Relaxed crystal structures

Tl3PaSe4 (I-43m), relaxed in r2SCAN+rVV10:
{"group": "I-43m", "cell": {"a": 7.882}, "sites": [["Tl", "6b", 0, 0.5, 0.5], ["Pa", "2a", 0, 0, 0], ["Se", "8c", 0.1954, 0.1954, 0.1954]]}

InGa3Se4 (P3m1), relaxed in r2SCAN+rVV10:
{"group": "P3m1", "cell": {"a": 3.815, "c": 16.279}, "sites": [["Se", "1b", "1/3", "2/3", 0], ["Ga", "1a", 0, 0, 0.0692], ["Ga", "1a", 0, 0, 0.2187], ["Se", "1b", "1/3", "2/3", 0.2882], ["Se", "1c", "2/3", "1/3", 0.4878], ["Ga", "1b", "1/3", "2/3", 0.5575], ["In", "1b", "1/3", "2/3", 0.7179], ["Se", "1c", "2/3", "1/3", 0.8027]]}

Ga3AlSe4 (P3m1), relaxed in r2SCAN+rVV10:
{"group": "P3m1", "cell": {"a": 3.753, "c": 16.136}, "sites": [["Se", "1b", "1/3", "2/3", 0], ["Ga", "1a", 0, 0, 0.072], ["Ga", "1a", 0, 0, 0.2227], ["Se", "1b", "1/3", "2/3", 0.2942], ["Se", "1c", "2/3", "1/3", 0.4974], ["Ga", "1b", "1/3", "2/3", 0.57], ["Al", "1b", "1/3", "2/3", 0.7241], ["Se", "1c", "2/3", "1/3", 0.7941]]}

Tl3AlSe4 (I-42m), relaxed in r2SCAN+rVV10:
{"group": "I-42m", "cell": {"a": 8.044, "c": 6.73}, "sites": [["Al", "2a", 0, 0, 0], ["Tl", "2b", 0, 0, 0.5], ["Tl", "4c", 0, 0.5, 0], ["Se", "8i", 0.1683, 0.1683, 0.2209]]}
